Relaxed structures from a DFT study of Ta at the coincidence interface of Ru(0001) with Al-terminated α-Al2O3(0001)

They can include metastable forms and reference structures, such as a clean host or a free molecule. Learned potentials proposed many of the starting structures, and made any amorphous part.

A slab (Al32O48Ru83Ta), relaxed in r2SCAN with the first 28 atoms held:
164
Lattice="8.113 4.684 0 -8.113 4.684 0 0 0 35.43" pbc="T T F"
O 1.324 0.843 13.208
O 0.068 3.117 13.208
O 2.665 3.068 13.208
O -2.732 3.185 13.208
O 5.381 3.185 13.208
O -1.392 5.41 13.208
O 6.721 5.41 13.208
O -3.989 5.459 13.208
O 1.324 5.527 13.208
O 4.124 5.459 13.208
O 0.068 7.801 13.208
O 2.665 7.752 13.208
Al -1.352 2.343 13.822
Al -5.409 4.685 13.822
Al 2.704 4.685 13.822
Al -1.352 7.027 13.822
Ru 0.008 1.559 16.278
Ru 2.703 1.57 16.278
Ru -4.049 3.901 16.278
Ru -1.353 3.912 16.278
Ru 1.346 3.899 16.278
Ru 4.064 3.901 16.278
Ru 6.76 3.912 16.278
Ru -2.711 6.241 16.278
Ru 0.008 6.243 16.278
Ru 5.402 6.241 16.278
Ru 2.703 6.254 16.278
Ru 1.346 8.583 16.278
Al 0 0.001 6.502
Al -4.056 2.343 6.502
Al 4.057 2.343 6.502
Al 0 4.685 6.502
O 2.595 1.543 6.692
O 0.039 1.667 6.692
O 1.423 3.818 6.692
O -1.462 3.885 6.692
O 6.651 3.885 6.692
O -4.018 4.009 6.692
O 4.096 4.009 6.692
O -2.633 6.16 6.692
O 2.595 6.228 6.692
O 5.48 6.16 6.692
O 0.039 6.351 6.692
O 1.423 8.502 6.692
Al -1.352 2.343 7.596
Al -5.409 4.685 7.596
Al 2.704 4.685 7.596
Al -1.352 7.027 7.596
Al 1.352 2.343 7.854
Al -2.704 4.685 7.854
Al 5.409 4.685 7.854
Al 1.352 7.027 7.854
O -1.35 0.883 8.86
O -2.617 3.071 8.86
O -0.089 3.074 8.86
O -5.407 3.225 8.86
O 2.706 3.225 8.86
O -6.673 5.413 8.86
O -4.145 5.416 8.86
O 1.44 5.413 8.86
O 3.968 5.416 8.86
O -1.35 5.567 8.86
O -2.617 7.755 8.86
O -0.089 7.758 8.86
Al 0 0.001 9.743
Al -4.056 2.343 9.742
Al 4.057 2.343 9.743
Al 0 4.685 9.743
Al -1.352 2.343 10.195
Al -5.409 4.685 10.195
Al 2.704 4.685 10.195
Al -1.352 7.027 10.195
O 0.01 1.455 11.06
O 2.792 1.625 11.06
O -4.046 3.797 11.06
O 4.067 3.797 11.06
O 1.254 3.949 11.06
O -1.264 3.967 11.06
O 6.849 3.967 11.06
O 0.01 6.139 11.06
O -2.802 6.291 11.06
O 2.792 6.309 11.06
O 5.311 6.291 11.06
O 1.254 8.633 11.06
Al 1.352 2.343 12.045
Al -2.704 4.685 12.045
Al 5.409 4.685 12.045
Al 1.352 7.027 12.045
Al 0 0.001 12.316
Al -4.056 2.343 12.316
Al 4.057 2.343 12.316
Al 0 4.685 12.316
Ru 0 0.001 18.331
Ru -4.056 2.343 18.331
Ru -1.353 2.342 18.306
Ru 1.352 2.346 18.334
Ru 4.057 2.343 18.331
Ru -5.409 4.684 18.306
Ru -2.704 4.685 18.334
Ru 0.002 4.684 18.33
Ru 2.702 4.684 18.305
Ru 5.409 4.685 18.334
Ru -1.353 7.027 18.306
Ru 1.352 7.027 18.335
Ru -2.705 1.562 20.46
Ru -0.002 1.562 20.461
Ru 2.704 1.563 20.461
Ru -4.058 3.903 20.461
Ru -1.353 3.902 20.461
Ru 1.349 3.903 20.477
Ru 4.055 3.902 20.461
Ru 6.759 3.904 20.461
Ru -2.707 6.246 20.46
Ru 0 6.246 20.461
Ru 2.701 6.246 20.461
Ru 1.35 8.586 20.46
Ru -4.058 2.343 22.601
Ru -1.354 2.343 22.605
Ru 1.351 2.342 22.604
Ru 4.055 2.343 22.608
Ru -5.41 4.684 22.598
Ru -2.707 4.684 22.601
Ru -0.002 4.685 22.603
Ru 2.703 4.685 22.6
Ru 5.408 4.684 22.602
Ru 8.11 4.684 22.6
Ru -1.354 7.027 22.597
Ru 1.351 7.027 22.609
Ru -2.704 1.563 24.744
Ru -0.009 1.563 24.732
Ru 2.709 1.564 24.732
Ru -4.059 3.904 24.738
Ru -1.356 3.897 24.732
Ru 4.056 3.897 24.732
Ru 6.759 3.904 24.738
Ru -2.707 6.247 24.744
Ru 0.003 6.251 24.732
Ru 2.697 6.251 24.732
Ru 1.35 8.587 24.744
Ru 1.351 3.904 24.756
Ru -4.05 2.346 26.871
Ru -1.347 2.347 26.891
Ru 1.353 2.347 26.881
Ru 4.053 2.347 26.893
Ru -5.409 4.682 26.869
Ru -2.707 4.69 26.871
Ru 0.003 4.685 26.881
Ru 2.703 4.685 26.878
Ru 5.413 4.69 26.872
Ru -1.356 7.029 26.869
Ru 1.353 7.023 26.893
Ru 0.002 9.366 26.871
Ru -0.026 1.535 28.937
Ru -6.76 3.909 28.924
Ru -4.055 3.905 28.931
Ru -1.39 3.897 28.937
Ru 4.095 3.898 28.936
Ru 6.761 3.906 28.931
Ru -5.383 6.221 28.936
Ru -2.701 6.246 28.924
Ru 5.406 6.246 28.925
Ru -0.01 6.283 28.936
Ru 2.717 6.284 28.936
Ta 1.353 3.905 29.024

A slab (Al32O48Ru83Ta), relaxed in r2SCAN with the first 28 atoms held:
164
Lattice="8.113 4.684 0 -8.113 4.684 0 0 0 35.43" pbc="T T F"
O 1.324 0.843 13.208
O 0.068 3.117 13.208
O 2.665 3.068 13.208
O -2.732 3.185 13.208
O 5.381 3.185 13.208
O -1.392 5.41 13.208
O 6.721 5.41 13.208
O -3.989 5.459 13.208
O 1.324 5.527 13.208
O 4.124 5.459 13.208
O 0.068 7.801 13.208
O 2.665 7.752 13.208
Al -1.352 2.343 13.822
Al -5.409 4.685 13.822
Al 2.704 4.685 13.822
Al -1.352 7.027 13.822
Ru 0.008 1.559 16.278
Ru 2.703 1.57 16.278
Ru -4.049 3.901 16.278
Ru -1.353 3.912 16.278
Ru 1.346 3.899 16.278
Ru 4.064 3.901 16.278
Ru 6.76 3.912 16.278
Ru -2.711 6.241 16.278
Ru 0.008 6.243 16.278
Ru 5.402 6.241 16.278
Ru 2.703 6.254 16.278
Ru 1.346 8.583 16.278
Al 0 0.001 6.502
Al -4.056 2.343 6.502
Al 4.057 2.343 6.502
Al 0 4.685 6.502
O 2.595 1.543 6.692
O 0.039 1.667 6.692
O 1.423 3.818 6.692
O -1.462 3.885 6.692
O 6.651 3.885 6.692
O -4.018 4.009 6.692
O 4.095 4.009 6.692
O -2.633 6.16 6.692
O 2.595 6.228 6.692
O 5.48 6.16 6.692
O 0.039 6.351 6.692
O 1.423 8.502 6.692
Al -1.352 2.343 7.596
Al -5.409 4.685 7.596
Al 2.704 4.685 7.596
Al -1.352 7.027 7.596
Al 1.352 2.343 7.854
Al -2.704 4.685 7.854
Al 5.409 4.685 7.854
Al 1.352 7.027 7.854
O -1.35 0.883 8.86
O -2.617 3.071 8.86
O -0.089 3.074 8.86
O -5.407 3.225 8.86
O 2.706 3.225 8.86
O -6.673 5.413 8.86
O -4.145 5.416 8.86
O 1.44 5.413 8.86
O 3.968 5.416 8.86
O -1.35 5.567 8.86
O -2.617 7.755 8.86
O -0.089 7.758 8.86
Al 0 0.001 9.743
Al -4.056 2.343 9.743
Al 4.057 2.343 9.743
Al 0 4.685 9.743
Al -1.352 2.343 10.195
Al -5.409 4.685 10.195
Al 2.704 4.685 10.195
Al -1.352 7.027 10.195
O 0.01 1.455 11.06
O 2.792 1.625 11.06
O -4.046 3.797 11.06
O 4.067 3.797 11.06
O 1.254 3.949 11.059
O -1.264 3.967 11.06
O 6.849 3.967 11.06
O 0.01 6.139 11.06
O -2.802 6.291 11.059
O 2.792 6.309 11.06
O 5.311 6.291 11.06
O 1.254 8.633 11.06
Al 1.352 2.343 12.045
Al -2.704 4.685 12.045
Al 5.409 4.685 12.045
Al 1.353 7.027 12.045
Al 0 0.001 12.316
Al -4.056 2.343 12.317
Al 4.057 2.343 12.317
Al 0 4.685 12.317
Ru 0 0.001 18.337
Ru -4.055 2.342 18.33
Ru -1.353 2.342 18.304
Ru 1.353 2.342 18.333
Ru 4.056 2.343 18.33
Ru -5.409 4.686 18.304
Ru -2.704 4.685 18.337
Ru 0.001 4.686 18.33
Ru 2.704 4.685 18.309
Ru 5.409 4.686 18.332
Ru -1.351 7.027 18.304
Ru 1.351 7.027 18.332
Ru -0.001 1.561 20.465
Ru 2.702 1.562 20.467
Ru -4.056 3.903 20.459
Ru -1.354 3.906 20.459
Ru 1.35 3.904 20.459
Ru 4.055 3.903 20.459
Ru 6.759 3.904 20.466
Ru -2.707 6.245 20.459
Ru 0 6.247 20.467
Ru 2.704 6.246 20.459
Ru 5.407 6.245 20.467
Ru 1.35 8.587 20.465
Ru -0.002 0 22.626
Ru -4.059 2.342 22.603
Ru -1.361 2.345 22.592
Ru 1.358 2.346 22.596
Ru 4.056 2.343 22.603
Ru -5.404 4.689 22.592
Ru -2.706 4.685 22.604
Ru -0.002 4.684 22.603
Ru 2.702 4.684 22.6
Ru 5.399 4.69 22.596
Ru -1.353 7.018 22.592
Ru 1.35 7.019 22.595
Ru -2.702 1.561 24.744
Ru -0.001 1.581 24.718
Ru 2.7 1.56 24.745
Ru -6.746 3.895 24.718
Ru -4.06 3.903 24.744
Ru -1.352 3.904 24.744
Ru 1.349 3.903 24.744
Ru 4.056 3.903 24.744
Ru 6.743 3.895 24.716
Ru -2.706 6.248 24.744
Ru 2.703 6.247 24.744
Ru -0.001 6.25 24.744
Ta -0.001 0.002 26.935
Ru -4.056 2.344 26.885
Ru 4.056 2.344 26.887
Ru -1.371 2.357 26.892
Ru 1.371 2.357 26.893
Ru -5.388 4.696 26.891
Ru -2.705 4.686 26.892
Ru 0 4.686 26.885
Ru 2.704 4.686 26.89
Ru 5.388 4.696 26.893
Ru -1.354 7.005 26.891
Ru 1.354 7.005 26.894
Ru -2.706 1.564 28.935
Ru 2.706 1.564 28.934
Ru -4.051 3.904 28.933
Ru -1.352 3.91 28.933
Ru 1.353 3.911 28.933
Ru 4.052 3.904 28.934
Ru -2.708 6.244 28.934
Ru 0 6.246 28.935
Ru 2.708 6.245 28.933
Ru 0 1.598 28.977
Ru -6.731 3.887 28.977
Ru 6.73 3.888 28.976
